Relaxed surfaces of AlSc3Ru4 (Im-3m)

Miller indices refer to the conventional cell with roughly a = 6.3 Å. A slab's termination, or an adsorbate's site, needn't be the most stable one. Unless it was free, the lattice is the bulk crystal's, which may come from another functional.

A (110) slab (2 Al, 8 Ru and 6 Sc atoms), relaxed in RPBE with the first 8 atoms held:
16
Lattice="5.5157 0 0 -1.8386 5.2003 0 0 0 21.6553" pbc="T T F"
Sc 0 0 6.192
Ru 2.758 0 6.224
Ru -0.919 2.6 6.224
Al 1.839 2.6 6.364
Ru 0.919 1.3 8.452
Sc 3.677 1.3 8.452
Sc 0 3.9 8.452
Ru 2.758 3.9 8.452
Al 0 0 10.674
Ru 2.758 0 10.716
Ru -0.919 2.6 10.716
Sc 1.839 2.6 10.693
Sc 3.793 1.218 12.916
Ru 0.964 1.363 12.879
Ru 2.714 3.838 12.879
Sc -0.116 3.982 12.916

A (110) slab (2 Al, 8 Ru and 6 Sc atoms), relaxed in RPBE with the first 8 atoms held:
16
Lattice="5.5157 0 0 -1.8386 5.2003 0 0 0 21.6553" pbc="T T F"
Sc 3.791 1.22 6.243
Sc -0.114 3.981 6.243
Ru 0.96 1.357 6.272
Ru 2.718 3.843 6.272
Al 0 0 8.452
Ru 2.758 0 8.452
Ru -0.919 2.6 8.452
Sc 1.839 2.6 8.452
Ru 0.902 1.276 10.688
Sc 3.678 1.299 10.714
Sc -0.001 3.901 10.714
Ru 2.775 3.924 10.688
Al 1.839 2.6 12.772
Ru 2.758 0 12.931
Ru -0.919 2.6 12.931
Sc 0 0 12.965

A (110) slab with H added as an adsorbate (4 Al, 1 H, 16 Ru and 12 Sc atoms), relaxed in RPBE with the first 16 atoms held:
33
Lattice="3.6771 5.2003 0 -7.3543 5.2003 0 0 0 21.6553" pbc="T T F"
Sc 0 0 6.192
Ru -0.919 2.6 6.224
Ru -4.596 5.2 6.224
Sc -1.839 5.2 6.192
Ru 0.919 5.2 6.224
Ru -2.758 7.8 6.224
Al -3.677 2.6 6.364
Al 1.839 2.6 6.364
Sc -1.839 1.3 8.452
Ru 0.919 1.3 8.452
Sc -5.516 3.9 8.452
Ru -2.758 3.9 8.452
Sc 0 3.9 8.452
Ru 2.758 3.9 8.452
Sc -3.677 6.5 8.452
Ru -0.919 6.5 8.452
Al -1.838 5.2 10.648
Al 0.001 0 10.669
Sc -3.677 2.6 10.714
Ru -0.915 2.594 10.708
Sc 1.839 2.6 10.686
Ru -4.602 5.202 10.708
Ru 0.926 5.199 10.708
Ru -2.761 7.805 10.708
Sc -1.742 1.232 12.897
Ru 0.945 1.335 12.867
Ru -2.727 3.942 12.885
Sc -0.051 3.936 12.913
Ru 2.733 3.864 12.867
Sc -5.611 3.967 12.895
Sc -3.626 6.464 12.914
Ru -0.949 6.457 12.885
H -3.673 2.598 13.736

A (110) slab with H added as an adsorbate (4 Al, 1 H, 16 Ru and 12 Sc atoms), relaxed in RPBE with the first 16 atoms held:
33
Lattice="3.6771 5.2003 0 -7.3543 5.2003 0 0 0 21.6553" pbc="T T F"
Sc 0 0 6.192
Ru -0.919 2.6 6.224
Ru -4.596 5.2 6.224
Sc -1.839 5.2 6.192
Ru 0.919 5.2 6.224
Ru -2.758 7.8 6.224
Al -3.677 2.6 6.364
Al 1.839 2.6 6.364
Sc -1.839 1.3 8.452
Ru 0.919 1.3 8.452
Sc -5.516 3.9 8.452
Ru -2.758 3.9 8.452
Sc 0 3.9 8.452
Ru 2.758 3.9 8.452
Sc -3.677 6.5 8.452
Ru -0.919 6.5 8.452
Al -1.851 5.19 10.493
Al 3.66 5.19 10.505
Sc -3.683 2.612 10.667
Sc -5.503 7.815 10.673
Ru -0.925 2.585 10.822
Ru -4.597 5.224 10.818
Ru 0.895 5.197 10.817
Ru -2.756 7.811 10.835
Ru -6.583 6.162 12.734
Ru -1.174 6.226 12.724
Ru -2.545 4.178 12.759
Ru 2.957 4.199 12.842
Sc 0.238 3.679 13.101
Sc 1.562 6.626 13.069
Sc -3.951 6.698 13.127
Sc -1.575 8.904 13.113
H 1.964 4.575 14.199

A (110) slab (4 Al, 16 Ru and 12 Sc atoms), relaxed in RPBE with the first 16 atoms held:
32
Lattice="3.6771 5.2003 0 -7.3543 5.2003 0 0 0 21.6553" pbc="T T F"
Sc 0 0 6.192
Ru -0.919 2.6 6.224
Ru -4.596 5.2 6.224
Sc -1.839 5.2 6.192
Ru 0.919 5.2 6.224
Ru -2.758 7.8 6.224
Al -3.677 2.6 6.364
Al 1.839 2.6 6.364
Sc -1.839 1.3 8.452
Ru 0.919 1.3 8.452
Sc -5.516 3.9 8.452
Ru -2.758 3.9 8.452
Sc 0 3.9 8.452
Ru 2.758 3.9 8.452
Sc -3.677 6.5 8.452
Ru -0.919 6.5 8.452
Al 0 0 10.671
Sc -3.677 2.6 10.694
Ru -0.919 2.601 10.71
Sc 1.839 2.6 10.695
Ru -4.595 5.2 10.71
Al -1.838 5.2 10.671
Ru 0.919 5.2 10.71
Ru -2.757 7.799 10.71
Sc -1.74 1.23 12.908
Ru 0.947 1.338 12.871
Ru -2.786 3.857 12.871
Ru 2.731 3.862 12.871
Sc -5.612 3.968 12.907
Sc -0.097 3.969 12.906
Sc -3.576 6.429 12.905
Ru -0.888 6.541 12.871

A (110) slab with CO added as an adsorbate (4 Al, 1 C, 1 O, 16 Ru and 12 Sc atoms), relaxed in RPBE with the first 16 atoms held:
34
Lattice="3.6771 5.2003 0 -7.3543 5.2003 0 0 0 21.6553" pbc="T T F"
Sc 0 0 6.192
Ru -0.919 2.6 6.224
Ru -4.596 5.2 6.224
Sc -1.839 5.2 6.192
Ru 0.919 5.2 6.224
Ru -2.758 7.8 6.224
Al -3.677 2.6 6.364
Al 1.839 2.6 6.364
Sc -1.839 1.3 8.452
Ru 0.919 1.3 8.452
Sc -5.516 3.9 8.452
Ru -2.758 3.9 8.452
Sc 0 3.9 8.452
Ru 2.758 3.9 8.452
Sc -3.677 6.5 8.452
Ru -0.919 6.5 8.452
Al -1.837 5.199 10.578
Sc -3.675 2.599 10.687
Ru -0.932 2.588 10.741
Al -7.348 5.196 10.68
Ru -4.594 5.193 10.737
Ru 0.927 5.217 10.74
Sc -5.509 7.796 10.67
Ru -2.75 7.801 10.736
Sc -0.096 3.971 12.842
Ru -2.825 3.939 12.864
Ru -6.388 6.55 12.86
Ru -0.979 6.551 12.863
Ru -4.627 9.042 12.86
Sc -5.637 3.986 12.966
Sc -3.704 6.519 12.989
Sc -1.664 1.179 13.069
C 0.175 7.675 14.036
O -2.735 1.942 14.901

A (110) slab with CO added as an adsorbate (4 Al, 1 C, 1 O, 16 Ru and 12 Sc atoms), relaxed in RPBE with the first 16 atoms held:
34
Lattice="3.6771 5.2003 0 -7.3543 5.2003 0 0 0 21.6553" pbc="T T F"
Sc 0 0 6.192
Ru -0.919 2.6 6.224
Ru -4.596 5.2 6.224
Sc -1.839 5.2 6.192
Ru 0.919 5.2 6.224
Ru -2.758 7.8 6.224
Al -3.677 2.6 6.364
Al 1.839 2.6 6.364
Sc -1.839 1.3 8.452
Ru 0.919 1.3 8.452
Sc -5.516 3.9 8.452
Ru -2.758 3.9 8.452
Sc 0 3.9 8.452
Ru 2.758 3.9 8.452
Sc -3.677 6.5 8.452
Ru -0.919 6.5 8.452
Al 0.017 0.027 10.491
Al -1.835 5.208 10.497
Sc -3.675 2.602 10.665
Sc 1.834 2.593 10.66
Ru -0.922 2.611 10.823
Ru -4.587 5.198 10.824
Ru 0.921 5.203 10.851
Ru -2.753 7.804 10.851
Ru -2.527 4.218 12.729
Ru -4.374 9.408 12.698
Ru -6.631 6.218 12.768
Ru -1.107 6.228 12.958
Sc -2.048 1.539 13.107
Sc 0.313 3.734 13.104
Sc -5.215 3.776 13.11
Sc -3.933 6.735 13.1
C -0.842 6.593 14.77
O -0.713 6.773 15.934

A (110) slab (4 Al, 16 Ru and 12 Sc atoms), relaxed in RPBE with the first 16 atoms held:
32
Lattice="3.6771 5.2003 0 -7.3543 5.2003 0 0 0 21.6553" pbc="T T F"
Sc 0 0 6.192
Ru -0.919 2.6 6.224
Ru -4.596 5.2 6.224
Sc -1.839 5.2 6.192
Ru 0.919 5.2 6.224
Ru -2.758 7.8 6.224
Al -3.677 2.6 6.364
Al 1.839 2.6 6.364
Sc -1.839 1.3 8.452
Ru 0.919 1.3 8.452
Sc -5.516 3.9 8.452
Ru -2.758 3.9 8.452
Sc 0 3.9 8.452
Ru 2.758 3.9 8.452
Sc -3.677 6.5 8.452
Ru -0.919 6.5 8.452
Al 0 -0.001 10.514
Al -1.838 5.2 10.514
Sc 1.839 2.6 10.668
Sc 0 7.799 10.668
Ru -0.919 2.6 10.803
Ru -4.596 5.2 10.803
Ru 0.92 5.2 10.802
Ru -2.758 7.8 10.802
Ru -2.556 4.183 12.767
Ru -6.634 6.216 12.766
Ru -1.119 6.216 12.768
Ru -4.394 9.385 12.767
Sc -2.084 1.473 13.068
Sc -5.269 3.726 13.068
Sc 0.247 3.727 13.068
Sc -3.921 6.674 13.067
